Relaxed structures from a DFT study of interstitial H next to interstitial O in SiO2 (P3221)

They can include metastable forms and reference structures, such as a clean host or a free molecule. Learned potentials proposed many of the starting structures, and made any amorphous part.

A periodic cell (HO97Si48, charge +1), relaxed in r2SCAN:
146
Lattice="-12.2978 4.2601 0 -2.4596 -12.7802 0 7.3787 4.2601 10.8319" pbc="T T T"
Si -13.456 -6.219 0.042
Si -11.048 -2.005 0.023
O -4.626 -10.287 0.602
O -2.175 -6.005 0.572
O -4.621 -1.779 0.622
O -12.009 2.519 0.622
O -7.076 2.493 0.649
O -12.014 -5.966 0.734
O -7.096 -5.995 0.656
O -9.588 -1.755 0.668
O -9.542 -6.793 1.139
O -4.628 -6.731 1.149
O -7.094 -2.483 1.137
O -9.548 1.752 1.142
O -4.616 1.75 1.148
O -2.173 -11.001 1.189
O -12.053 -2.542 1.173
O -2.16 -2.506 1.161
Si -3.658 -10.809 1.784
Si -10.982 -6.569 1.814
Si -6.085 -6.517 1.803
Si -1.226 -6.509 1.772
Si -3.627 -2.284 1.794
Si -8.536 -2.221 1.788
Si -11.01 1.99 1.775
Si -6.07 1.984 1.803
O -11.527 -7.941 2.444
O -6.595 -7.914 2.425
O -1.841 -7.863 2.425
O -4.146 -3.675 2.427
O -9.056 -3.616 2.446
O -11.543 0.603 2.401
O -6.587 0.598 2.446
O -1.716 0.58 2.404
O -1.17 -5.361 2.91
O -3.645 -9.707 2.978
O -10.805 -5.501 3.047
O -6.026 -5.418 2.989
O -3.576 -1.178 2.972
O 1.36 -1.182 2.969
O -8.468 -1.147 2.986
O -5.999 3.099 2.972
Si -7.509 -8.543 3.6
Si -2.736 -8.541 3.589
Si -9.792 -4.407 3.597
Si -5.069 -4.276 3.609
Si -0.179 -4.275 3.558
Si -7.517 -0.002 3.621
Si -2.629 -0.031 3.594
Si -10.002 4.217 3.609
O 0.167 -7.545 3.865
O -3.55 1.117 4.248
O 1.35 1.102 4.243
H -0.312 -8.278 4.339
O -8.436 -7.395 4.262
O -3.633 -7.439 4.331
O -1.067 -3.162 4.294
O -5.993 -3.12 4.251
O -8.462 1.138 4.255
O -10.815 -3.293 4.488
O -1.673 -9.17 4.683
O 0.832 -4.96 4.65
O -1.669 -0.641 4.743
O -8.857 -4.88 4.787
O -4.134 -4.898 4.774
O -6.595 -0.625 4.791
O -9.062 3.632 4.783
O -4.114 3.627 4.764
Si -3.616 -6.264 5.445
Si -6.042 -2.003 5.417
Si -1.142 -2.004 5.419
Si -3.609 2.239 5.409
Si 1.281 2.219 5.396
Si -8.525 2.252 5.423
Si -8.456 -6.313 5.455
Si 1.348 -6.155 5.549
O -2.112 -6.043 6.002
O -4.582 -1.756 6.048
O 0.325 -1.751 6.036
O -2.147 2.487 6.046
O 2.748 2.535 6.002
O -7.015 -6.097 6.115
O -9.46 -1.739 6.065
O -7.065 2.496 6.057
O -7.028 -2.523 6.596
O -2.131 -2.486 6.603
O 2.772 -2.517 6.588
O -4.606 1.751 6.582
O 0.297 1.772 6.58
O -7.09 6.046 6.558
O -4.543 -6.716 6.686
O 0.33 -6.687 6.65
Si -1.178 -6.488 7.24
Si -3.598 -2.251 7.232
Si 1.307 -2.263 7.212
Si -6.062 2.001 7.225
Si -1.165 2.005 7.231
Si 3.74 2.017 7.187
Si -6.018 -6.528 7.31
Si -8.468 -2.275 7.257
O -1.669 -7.891 7.85
O -9.059 -3.651 7.843
O 0.771 -3.663 7.823
O 3.192 0.637 7.808
O -4.132 -3.633 7.871
O -6.587 0.624 7.882
O -1.677 0.625 7.883
O -4.062 4.864 7.947
O 3.802 3.137 8.347
O -6.011 -5.375 8.441
O -1.146 -5.362 8.387
O 3.87 -5.425 8.417
O 1.352 -1.15 8.38
O -3.552 -1.135 8.4
O -5.999 3.137 8.371
O -1.089 3.136 8.38
Si 2.284 -8.513 9.01
Si -0.169 -4.235 9.013
Si -7.523 0.017 9.048
Si -2.629 0.02 9.041
Si 2.279 0.018 8.994
Si -0.154 4.28 9.02
Si -5.058 -4.226 9.056
Si -5.078 4.268 9.054
O 1.347 -7.352 9.62
O -1.078 -3.059 9.629
O 3.79 -3.113 9.642
O 1.343 1.164 9.632
O -6.028 5.432 9.639
O -1.085 5.437 9.645
O -5.973 -3.063 9.7
O -3.575 1.169 9.663
O 0.752 -4.864 10.179
O -4.118 -4.841 10.219
O -6.599 -0.571 10.239
O -1.713 -0.584 10.231
O 3.223 -0.59 10.154
O 0.782 3.668 10.186
O 5.659 3.655 10.189
O -4.207 3.65 10.264
Si 1.285 -6.253 10.806
Si -1.163 -1.978 10.823
Si 3.732 -1.979 10.793
Si 1.298 2.273 10.808
Si 6.203 2.273 10.821
Si -1.154 6.535 10.831

A periodic cell (HO97Si48, net moment 1 μB), relaxed in r2SCAN:
146
Lattice="-12.2978 4.2601 0 -2.4596 -12.7802 0 7.3787 4.2601 10.8319" pbc="T T T"
Si -8.54 -6.261 0.003
Si -3.554 -6.24 0.016
Si -11.039 -2.024 0.038
Si -13.454 -6.219 0.077
O -4.628 -10.336 0.584
O -2.096 -6.065 0.646
O -7.068 -6.029 0.613
O -4.577 -1.713 0.632
O -11.99 2.529 0.605
O -7.069 2.506 0.634
O -12.007 -5.968 0.75
O -9.564 -1.783 0.656
O -7.046 -2.416 1.114
O -9.535 1.727 1.117
O -4.618 1.715 1.14
O -2.175 -10.955 1.243
O -9.521 -6.719 1.209
O -4.6 -6.714 1.161
O -12.027 -2.558 1.187
O -2.141 -2.468 1.167
Si -3.683 -10.812 1.802
Si -6.066 -6.512 1.786
Si -3.607 -2.261 1.805
Si -8.5 -2.244 1.772
Si -10.988 2.004 1.763
Si -6.069 1.979 1.788
Si -1.162 -6.558 1.929
Si -10.963 -6.466 1.873
O -2.072 -7.924 2.331
O -6.578 -7.906 2.423
O -8.911 -3.681 2.388
O -4.162 -3.649 2.413
O 0.767 -3.612 2.431
O -6.618 0.605 2.422
O -1.706 0.555 2.412
O -11.465 -7.835 2.543
O -1.248 -5.213 2.855
O 1.421 -1.129 2.914
O -3.777 -9.72 2.997
O -6.034 -5.399 2.96
O -10.866 -5.3 3.02
O -8.466 -1.16 2.971
O -3.554 -1.189 3.014
O -5.972 3.088 2.957
H -0.005 -8.252 3.307
O -0.423 -7.397 3.515
Si -2.835 -8.579 3.632
Si -7.495 -8.545 3.59
Si -5.086 -4.257 3.592
Si -9.772 -4.248 3.618
Si -0.212 -4.215 3.568
Si -7.539 -0.002 3.602
Si -2.623 -0.021 3.617
Si -9.978 4.251 3.63
O -6.014 -3.106 4.239
O -8.48 1.137 4.247
O -3.561 1.136 4.234
O -8.447 -7.427 4.251
O -3.694 -7.428 4.347
O -10.569 -3.055 4.336
O -1.077 -3.055 4.275
O 1.324 1.081 4.269
O -1.839 -9.25 4.718
O -8.846 -4.913 4.735
O 0.732 -4.906 4.691
O -4.163 -4.881 4.765
O -6.59 -0.6 4.763
O -1.683 -0.578 4.809
O -9.064 3.625 4.802
O -4.104 3.635 4.763
Si -8.471 -6.318 5.42
Si -3.639 -6.242 5.448
Si 1.357 -6.185 5.431
Si -6.086 -1.99 5.405
Si -8.542 2.237 5.431
Si -3.607 2.245 5.407
Si 1.239 2.213 5.412
Si -1.159 -1.961 5.453
O -2.138 -6.008 5.987
O 2.713 2.509 6.01
O -7.032 -6.121 6.103
O -4.633 -1.757 6.062
O 0.295 -1.716 6.106
O -7.08 2.468 6.067
O -2.148 2.48 6.053
O -9.561 -1.549 6.177
O 0.318 -6.765 6.526
O -7.103 6.039 6.525
O -7.115 -2.479 6.552
O -2.172 -2.48 6.605
O 2.748 -2.523 6.589
O 0.296 1.716 6.62
O -4.61 1.751 6.573
O -4.558 -6.679 6.703
Si -1.146 -6.519 7.158
Si -3.64 -2.254 7.235
Si -6.064 1.988 7.229
Si -1.169 1.982 7.238
Si 3.734 2.003 7.167
Si -6.043 -6.524 7.309
Si 1.303 -2.252 7.25
Si -8.542 -2.205 7.25
O -1.69 -7.908 7.773
O 3.196 -7.875 7.805
O 3.237 0.612 7.812
O -4.181 -3.631 7.876
O 0.75 -3.632 7.872
O -6.572 0.608 7.889
O -1.711 0.608 7.877
O -4.061 4.862 7.955
O -1.097 -5.416 8.343
O 3.809 3.116 8.335
O -6.057 -5.37 8.444
O 1.405 -1.155 8.43
O -3.588 -1.144 8.408
O -5.99 3.127 8.371
O -1.085 3.113 8.389
O 3.896 -5.438 8.483
Si 2.284 -8.519 8.977
Si -0.186 -4.27 9.023
Si -2.645 -0.002 9.043
Si 2.357 0.003 9.028
Si -0.129 4.273 8.976
Si -5.09 -4.236 9.068
Si -7.497 0.015 9.077
Si -5.068 4.251 9.065
O 1.328 -7.388 9.614
O -1.053 5.422 9.628
O -1.134 -3.143 9.688
O 3.839 -3.103 9.675
O -3.578 1.144 9.679
O 1.429 1.16 9.661
O -6.019 5.411 9.656
O -5.991 -3.089 9.756
O 0.849 3.683 10.118
O 5.686 3.651 10.141
O -4.126 -4.867 10.2
O 0.746 -4.897 10.185
O -1.698 -0.624 10.195
O 3.322 -0.591 10.178
O -6.556 -0.572 10.252
O -4.181 3.633 10.259
Si 1.279 -6.289 10.795
Si 1.357 2.309 10.792
Si 6.219 2.281 10.811
Si -1.141 6.517 10.81

A periodic cell (HO97Si48, charge -1), relaxed in r2SCAN:
146
Lattice="-12.2978 4.2601 0 -2.4596 -12.7802 0 7.3787 4.2601 10.8319" pbc="T T T"
Si -6.103 -10.523 0.027
Si -6.067 -2.016 0.018
Si -1.121 -1.937 0.016
Si -8.576 -6.293 0.054
Si -13.285 -6.238 0.118
O -12.096 -5.053 0.11
O -7.077 -6.067 0.627
O -2.154 -6.076 0.56
O -4.604 -1.773 0.648
O -9.491 -1.696 0.633
O -7.061 2.535 0.63
O -4.674 -10.24 0.681
O -11.976 2.586 0.678
O -12.156 -7.167 1.029
O -11.975 -2.393 1.097
O -9.513 1.781 1.1
O -2.162 -10.938 1.226
O -4.605 -6.758 1.167
O -7.071 -2.495 1.194
O -2.127 -2.47 1.165
O -4.644 1.676 1.158
O -9.486 -6.816 1.266
Si -3.608 -10.713 1.807
Si -6.068 -6.53 1.802
Si -1.144 -6.485 1.751
Si -8.544 -2.26 1.816
Si -3.586 -2.252 1.809
Si -6.087 1.992 1.801
Si -10.929 2.079 1.801
Si -10.946 -6.818 1.977
O -9.125 -3.638 2.41
O -4.106 -3.643 2.436
O -6.675 0.629 2.43
O -11.463 0.696 2.447
O -6.556 -7.908 2.48
O -1.638 -7.841 2.464
O -1.701 0.688 2.469
O -11.021 -5.442 2.86
O -6.003 -5.384 2.946
O -1.098 -5.31 2.861
O -3.584 -9.583 2.978
O -8.489 -1.162 3.002
O -3.516 -1.144 2.98
O 1.538 -1.081 2.962
O -5.951 3.086 2.979
O -8.528 4.735 3.054
Si -10.095 -4.314 3.522
Si -7.491 -8.543 3.633
Si -2.597 -8.479 3.6
Si -5.065 -4.242 3.59
Si -0.135 -4.222 3.556
Si -7.568 0.007 3.621
Si -2.591 0.016 3.623
Si -9.855 4.217 3.803
O -11.055 -3.184 4.177
O -6.002 -3.084 4.211
O -1.068 -3.095 4.228
O -8.414 -7.403 4.287
O -3.523 -7.33 4.257
O -8.5 1.144 4.286
O -3.571 1.095 4.313
O 1.468 1.166 4.254
O -9.148 -4.919 4.694
O 0.768 -4.915 4.704
O -1.672 -9.122 4.763
O -4.136 -4.838 4.769
O -6.601 -0.589 4.768
O -1.619 -0.598 4.766
O -4.111 3.611 4.804
O -9.281 3.512 5.138
Si 1.263 -6.315 5.333
Si -8.554 -6.242 5.394
Si -3.62 -6.219 5.42
Si -6.069 -1.979 5.392
Si -1.125 -1.993 5.408
Si 1.335 2.286 5.405
Si -3.623 2.224 5.465
Si -8.595 2.128 5.568
O -9.537 -1.891 5.894
O -7.106 -5.915 6.03
O -4.607 -1.726 6.015
O -2.167 -5.994 6.082
O 0.335 -1.815 6.068
O -2.16 2.441 6.104
O 2.773 2.558 6.086
O -7.129 2.39 6.177
O -7.074 -2.49 6.546
O -2.151 -2.489 6.548
O -4.65 -6.706 6.563
O 0.296 -6.739 6.559
O -4.632 1.748 6.632
O 0.33 1.756 6.557
O -7.075 6.036 6.581
O 2.736 -2.763 6.695
Si -8.56 -2.252 7.132
Si -1.16 -6.535 7.223
Si -6.109 -6.43 7.198
Si -3.61 -2.23 7.188
Si -1.116 1.956 7.236
Si 3.773 2.031 7.239
Si 1.289 -2.336 7.269
Si -6.075 1.958 7.324
O -1.656 -7.949 7.823
O -9.044 -3.616 7.849
O -4.139 -3.615 7.803
O -4.185 4.952 7.804
O 0.669 -3.663 7.926
O -1.571 0.565 7.907
O 3.242 0.656 7.892
O -6.532 0.593 8.037
O 3.689 -5.285 8.164
O -3.52 -1.089 8.323
O -1.126 -5.47 8.437
O -6.042 -5.325 8.365
O 1.405 -1.161 8.372
O -5.988 3.147 8.423
O -1.053 3.08 8.395
O 3.859 3.142 8.407
Si 2.331 -8.477 9.029
Si 4.644 -4.315 9.041
Si -5.071 -4.189 9.007
Si -2.581 -0.003 9.046
Si 2.307 -0.001 9.032
Si -0.112 4.229 9.015
Si -5.053 4.321 9.009
Si -0.244 -4.29 9.091
O 3.719 -3.089 9.591
O -5.944 -3.022 9.643
O -3.456 1.244 9.606
O 1.381 -7.333 9.65
O -1.193 -3.147 9.708
O 1.347 1.118 9.69
O -1.038 5.372 9.654
O -5.969 5.461 9.685
O -4.075 -4.912 10.053
O -4.054 3.735 10.138
O -7.001 -0.814 10.247
O -1.705 -0.643 10.241
O 3.237 -0.601 10.208
O 0.825 3.629 10.185
O 5.715 3.697 10.206
O 0.692 -4.879 10.267
H -5.026 0.004 10.513
Si 3.74 -2.02 10.793
Si -3.555 2.347 10.788
Si -1.122 6.534 10.773

A periodic cell (HO97Si48, charge +1), relaxed in HSEsol:
146
Lattice="-12.3311 4.2716 0 -2.4662 -12.8149 0 7.3987 4.2716 10.8366" pbc="T T T"
Si -13.506 -6.25 0.042
Si -11.088 -2.031 0.021
O -4.672 -10.319 0.637
O -2.215 -6.017 0.602
O -7.153 -6.019 0.687
O -9.655 -1.776 0.704
O -4.676 -1.797 0.653
O -12.08 2.514 0.654
O -7.133 2.493 0.678
O -12.087 -5.985 0.759
O -9.609 -6.796 1.107
O -4.675 -6.739 1.122
O -12.124 -2.559 1.135
O -7.156 -2.491 1.111
O -2.206 -2.505 1.14
O -9.61 1.764 1.113
O -4.664 1.769 1.123
O -2.213 -11.027 1.163
Si -3.676 -10.829 1.791
Si -11.027 -6.569 1.81
Si -6.11 -6.52 1.804
Si -1.237 -6.519 1.769
Si -3.652 -2.278 1.797
Si -8.572 -2.214 1.795
Si -11.049 2.009 1.778
Si -6.096 2.01 1.806
O -1.851 -7.856 2.438
O 0.771 -3.638 2.432
O -1.714 0.604 2.428
O -11.549 -7.93 2.466
O -6.6 -7.905 2.453
O -4.148 -3.656 2.457
O -9.072 -3.586 2.498
O -6.588 0.638 2.48
O -1.133 -5.369 2.892
O -3.574 -1.157 2.949
O 1.388 -1.16 2.945
O -5.998 3.142 2.945
O -3.623 -9.725 2.971
O -10.82 -5.491 3.018
O -6.022 -5.41 2.966
O -8.466 -1.116 2.955
Si -7.514 -8.562 3.602
Si -2.717 -8.569 3.588
Si -9.818 -4.416 3.604
Si -5.064 -4.294 3.613
Si -0.153 -4.297 3.562
Si -7.517 -0.001 3.624
Si -2.621 -0.038 3.594
Si -10.01 4.229 3.609
O 0.192 -7.575 3.863
H -0.316 -8.314 4.303
O -8.433 -7.43 4.288
O -5.982 -3.164 4.289
O -1.039 -3.212 4.327
O -8.457 1.114 4.29
O -3.53 1.093 4.28
O 1.383 1.084 4.27
O -3.609 -7.501 4.371
O -10.87 -3.33 4.49
O -1.627 -9.212 4.638
O 0.854 -5.012 4.627
O -4.129 -4.958 4.743
O -1.664 -0.691 4.71
O -4.12 3.603 4.738
O -8.9 -4.922 4.783
O -6.601 -0.666 4.764
O -9.073 3.61 4.755
Si -6.062 -2.027 5.423
Si -1.151 -2.034 5.418
Si -8.555 2.246 5.427
Si -3.628 2.231 5.41
Si 1.291 2.223 5.39
Si -8.493 -6.342 5.463
Si -3.631 -6.305 5.451
Si 1.34 -6.2 5.54
O -2.148 -6.07 6.036
O 2.736 2.536 6.027
O -7.074 -6.114 6.149
O -9.513 -1.783 6.072
O -4.622 -1.767 6.075
O 0.294 -1.763 6.062
O -7.118 2.501 6.09
O -2.192 2.495 6.077
O 0.266 1.811 6.541
O -7.139 6.058 6.539
O 0.304 -6.701 6.628
O -7.072 -2.521 6.58
O -2.166 -2.495 6.577
O 2.747 -2.512 6.565
O -4.654 1.761 6.555
O -4.593 -6.727 6.664
Si -1.184 -6.494 7.248
Si 1.302 -2.253 7.214
Si -3.61 -2.243 7.233
Si -6.086 2.024 7.229
Si -1.173 2.035 7.229
Si 3.746 2.037 7.193
Si -6.046 -6.527 7.316
Si -8.498 -2.269 7.255
O 3.205 0.674 7.839
O -1.655 -7.882 7.886
O -9.065 -3.628 7.883
O -4.132 -3.606 7.903
O 0.785 -3.64 7.851
O -6.594 0.663 7.914
O -1.657 0.666 7.907
O -4.063 4.916 7.984
O -5.986 3.172 8.348
O 3.841 3.174 8.323
O -6.005 -5.36 8.42
O -1.119 -5.353 8.369
O 3.893 -5.402 8.378
O -3.525 -1.108 8.369
O 1.376 -1.127 8.356
O -1.069 3.175 8.355
Si 2.31 -8.534 9.019
Si -0.148 -4.245 9.018
Si -7.533 0.021 9.048
Si -2.608 0.025 9.037
Si 2.298 0.019 8.999
Si -0.137 4.294 9.027
Si -5.054 -4.234 9.062
Si -5.074 4.281 9.062
O 1.376 -7.396 9.655
O -5.967 -3.094 9.73
O -1.056 -3.092 9.66
O 3.822 -3.139 9.672
O 1.362 1.143 9.661
O -3.553 1.151 9.684
O -6.026 5.419 9.675
O -1.064 5.432 9.672
O 3.238 -0.62 10.134
O -4.121 -4.883 10.199
O 0.771 -4.906 10.158
O -6.62 -0.608 10.215
O -1.698 -0.612 10.203
O -4.208 3.626 10.246
O 0.787 3.645 10.172
O 5.682 3.631 10.174
Si 1.282 -6.282 10.814
Si -1.175 -1.995 10.826
Si 3.734 -1.993 10.799
Si 1.285 2.26 10.815
Si 6.207 2.262 10.831
Si -1.168 6.54 10.835

A periodic cell (HO97Si48, net moment 1 μB), relaxed in HSEsol:
146
Lattice="-12.3311 4.2716 0 -2.4662 -12.8149 0 7.3987 4.2716 10.8366" pbc="T T T"
Si -8.575 -6.288 0.011
Si -3.571 -6.267 0.017
Si -11.076 -2.04 0.031
Si -13.504 -6.251 0.079
O -4.682 -10.372 0.622
O -7.119 -6.051 0.638
O -12.059 2.53 0.631
O -2.136 -6.075 0.679
O -9.629 -1.789 0.687
O -4.632 -1.724 0.666
O -7.13 2.509 0.666
O -12.077 -6 0.777
O -4.645 -6.727 1.132
O -12.097 -2.563 1.144
O -2.185 -2.466 1.14
O -7.11 -2.417 1.085
O -9.601 1.731 1.085
O -4.675 1.715 1.111
O -2.218 -10.977 1.218
O -9.581 -6.708 1.199
Si -3.704 -10.831 1.81
Si -6.09 -6.517 1.785
Si -3.629 -2.256 1.807
Si -8.54 -2.236 1.775
Si -11.028 2.027 1.761
Si -6.101 1.996 1.789
Si -1.168 -6.565 1.923
Si -11.008 -6.46 1.88
O -2.064 -7.926 2.346
O -6.588 -7.896 2.445
O -8.941 -3.656 2.417
O -4.163 -3.633 2.437
O -1.702 0.581 2.438
O 0.776 -3.58 2.465
O -6.637 0.638 2.451
O -11.476 -7.813 2.59
O -1.209 -5.221 2.839
O -6.028 -5.393 2.935
O 1.458 -1.097 2.874
O -5.961 3.117 2.931
O -3.758 -9.731 2.989
O -10.907 -5.269 2.991
O -3.543 -1.175 2.996
O -8.473 -1.141 2.951
H 0.028 -8.262 3.252
O -0.417 -7.42 3.47
Si -7.494 -8.572 3.588
Si -2.811 -8.607 3.633
Si -9.802 -4.256 3.622
Si -5.081 -4.275 3.593
Si -0.189 -4.233 3.575
Si -7.547 -0.006 3.607
Si -2.611 -0.029 3.621
Si -9.984 4.264 3.635
O -8.443 -7.486 4.286
O -6.003 -3.147 4.27
O -1.058 -3.106 4.314
O -8.484 1.106 4.285
O -3.541 1.108 4.265
O 1.351 1.054 4.304
O -3.662 -7.479 4.379
O -10.599 -3.099 4.38
O -1.805 -9.301 4.681
O -8.874 -4.975 4.694
O 0.756 -4.954 4.665
O -4.158 -4.934 4.734
O -6.593 -0.64 4.735
O -4.089 3.611 4.729
O -1.672 -0.623 4.784
O -9.08 3.594 4.779
Si -8.505 -6.353 5.419
Si 1.353 -6.22 5.437
Si -6.11 -2.014 5.406
Si -8.578 2.222 5.44
Si -3.618 2.237 5.407
Si 1.246 2.208 5.412
Si -3.65 -6.276 5.45
Si -1.171 -1.991 5.459
O -2.171 -6.026 6.02
O 2.7 2.506 6.035
O -7.09 -6.135 6.13
O -4.679 -1.772 6.092
O 0.26 -1.735 6.139
O -7.137 2.463 6.103
O -2.181 2.479 6.081
O -9.619 -1.564 6.202
O 0.29 -6.766 6.515
O -7.169 -2.479 6.524
O -4.655 1.772 6.544
O -7.151 6.061 6.502
O -2.212 -2.484 6.585
O 2.718 -2.527 6.573
O 0.271 1.742 6.597
O -4.606 -6.686 6.676
Si -1.156 -6.517 7.169
Si -3.659 -2.244 7.24
Si -6.085 2.012 7.232
Si -1.174 2.006 7.241
Si 3.741 2.024 7.171
Si -6.071 -6.519 7.308
Si -8.571 -2.194 7.252
Si 1.295 -2.244 7.261
O -1.682 -7.896 7.804
O 3.219 -7.861 7.84
O 3.259 0.649 7.845
O -4.182 -3.604 7.913
O 0.758 -3.604 7.921
O -6.565 0.647 7.926
O -1.692 0.643 7.904
O -4.064 4.917 7.982
O -1.08 -5.403 8.33
O -5.98 3.168 8.344
O 3.846 3.153 8.309
O -6.056 -5.353 8.419
O -3.571 -1.114 8.38
O 1.432 -1.127 8.406
O -1.066 3.149 8.366
O 3.936 -5.42 8.454
Si 2.308 -8.538 8.981
Si -0.176 -4.28 9.04
Si -2.628 0.001 9.042
Si 2.381 0.006 9.033
Si -0.112 4.286 8.98
Si -5.092 -4.245 9.074
Si -7.494 0.02 9.082
Si -5.065 4.27 9.065
O 1.355 -7.43 9.643
O -1.124 -3.181 9.734
O 3.879 -3.13 9.705
O -3.555 1.129 9.701
O 1.456 1.141 9.694
O -6.016 5.405 9.686
O -1.03 5.415 9.655
O -5.991 -3.121 9.788
O 5.708 3.631 10.122
O 0.86 3.66 10.099
O -4.136 -4.912 10.18
O 0.752 -4.942 10.174
O -1.691 -0.658 10.17
O -6.564 -0.605 10.236
O 3.339 -0.622 10.16
O -4.182 3.615 10.233
Si 1.269 -6.324 10.804
Si 1.346 2.3 10.8
Si 6.224 2.274 10.816
Si -1.158 6.52 10.814

A periodic cell (HO97Si48, charge -1), relaxed in HSEsol:
146
Lattice="-12.3311 4.2716 0 -2.4662 -12.8149 0 7.3987 4.2716 10.8366" pbc="T T T"
Si -6.127 -10.563 0.033
Si -6.101 -2.036 0.02
Si -1.131 -1.956 0.019
Si -13.322 -6.27 0.118
Si -8.619 -6.325 0.055
O -12.112 -5.117 0.109
O -2.205 -6.094 0.595
O -4.718 -10.271 0.712
O -7.142 -6.087 0.659
O -4.659 -1.784 0.678
O -9.564 -1.718 0.661
O -7.115 2.538 0.656
O -12.046 2.587 0.718
O -12.236 -7.192 1.077
O -4.664 -6.774 1.13
O -2.173 -2.469 1.133
O -12.055 -2.419 1.051
O -4.691 1.692 1.138
O -9.576 1.788 1.065
O -2.2 -10.954 1.19
O -9.564 -6.826 1.236
O -7.133 -2.498 1.167
Si -1.159 -6.492 1.748
Si -3.622 -10.727 1.807
Si -6.101 -6.534 1.801
Si -8.584 -2.258 1.818
Si -3.609 -2.243 1.807
Si -6.116 2.014 1.803
Si -10.962 2.102 1.804
Si -11.002 -6.812 1.975
O -9.149 -3.623 2.438
O -6.575 -7.895 2.505
O -1.635 -7.83 2.491
O -4.107 -3.621 2.461
O -11.475 0.734 2.482
O -6.689 0.664 2.458
O -1.693 0.725 2.497
O -11.045 -5.428 2.836
O -1.061 -5.303 2.826
O -5.993 -5.378 2.92
O -10.747 3.213 2.934
O -3.568 -9.585 2.954
O -8.493 -1.146 2.978
O -3.502 -1.12 2.951
O -5.953 3.121 2.955
O -8.547 4.801 3.075
Si -10.114 -4.331 3.525
Si -7.498 -8.57 3.635
Si -2.586 -8.503 3.603
Si -5.06 -4.257 3.589
Si -0.11 -4.237 3.556
Si -7.573 0.001 3.623
Si -2.577 0.013 3.622
Si -9.861 4.237 3.8
O -11.06 -3.22 4.211
O -5.996 -3.123 4.235
O -8.414 -7.458 4.329
O -3.507 -7.376 4.286
O -1.047 -3.14 4.257
O -8.502 1.111 4.32
O -3.552 1.063 4.347
O 1.489 1.146 4.286
O -1.664 -9.176 4.739
O -9.168 -4.977 4.664
O 0.786 -4.963 4.676
O -4.132 -4.885 4.741
O -6.604 -0.63 4.739
O -1.604 -0.64 4.731
O -4.104 3.58 4.768
O -9.288 3.492 5.105
Si 1.261 -6.346 5.339
Si -8.59 -6.279 5.399
Si -3.639 -6.252 5.422
Si -6.092 -2.005 5.391
Si -1.131 -2.018 5.406
Si 1.329 2.28 5.409
Si -3.637 2.213 5.465
Si -8.626 2.118 5.571
O -9.594 -1.899 5.932
O -4.649 -1.749 6.041
O -2.212 -6.02 6.118
O -7.166 -5.933 6.064
O 0.309 -1.828 6.09
O -2.198 2.441 6.135
O 2.745 2.563 6.116
O -7.179 2.386 6.205
O -4.703 -6.717 6.531
O 0.261 -6.745 6.537
O -7.123 -2.496 6.52
O -2.184 -2.487 6.521
O 0.297 1.776 6.538
O -4.676 1.768 6.607
O -7.131 6.058 6.562
O 2.715 -2.758 6.682
Si -8.584 -2.239 7.14
Si -1.172 -6.538 7.229
Si -6.136 -6.43 7.2
Si -3.623 -2.226 7.188
Si -1.128 1.981 7.242
Si 3.772 2.056 7.244
Si 1.285 -2.325 7.273
Si -6.097 1.983 7.325
O -4.128 -3.596 7.837
O -4.185 5 7.835
O -1.646 -7.941 7.855
O 3.276 -7.852 7.888
O -1.564 0.604 7.939
O 3.252 0.698 7.923
O 0.682 -3.634 7.963
O 3.747 -5.268 8.141
O -6.529 0.634 8.066
O -6.027 -5.314 8.343
O -3.505 -1.068 8.292
O 1.428 -1.134 8.345
O -1.104 -5.459 8.418
O -1.04 3.121 8.374
O -5.986 3.186 8.394
O 3.896 3.183 8.382
Si 2.357 -8.495 9.037
Si -5.064 -4.197 9.013
Si -7.64 -0.048 9.044
Si -2.573 -0.005 9.044
Si 2.324 0.004 9.035
Si -0.099 4.247 9.02
Si -5.049 4.333 9.012
Si -0.228 -4.3 9.099
O 3.758 -3.121 9.617
O -3.457 1.213 9.63
O 1.409 -7.378 9.69
O -1.178 -3.182 9.741
O -5.939 -3.052 9.667
O 1.367 1.098 9.72
O -1.013 5.379 9.678
O -5.954 5.452 9.721
O -4.083 -4.943 10.048
O -4.058 3.704 10.114
O 0.705 -4.922 10.249
O -6.978 -0.832 10.219
O -1.706 -0.677 10.217
O 3.25 -0.632 10.183
O 0.825 3.607 10.169
O 5.746 3.675 10.184
H -4.992 -0.037 10.519
Si 3.735 -2.038 10.796
Si -3.583 2.328 10.787
Si -1.136 6.545 10.779
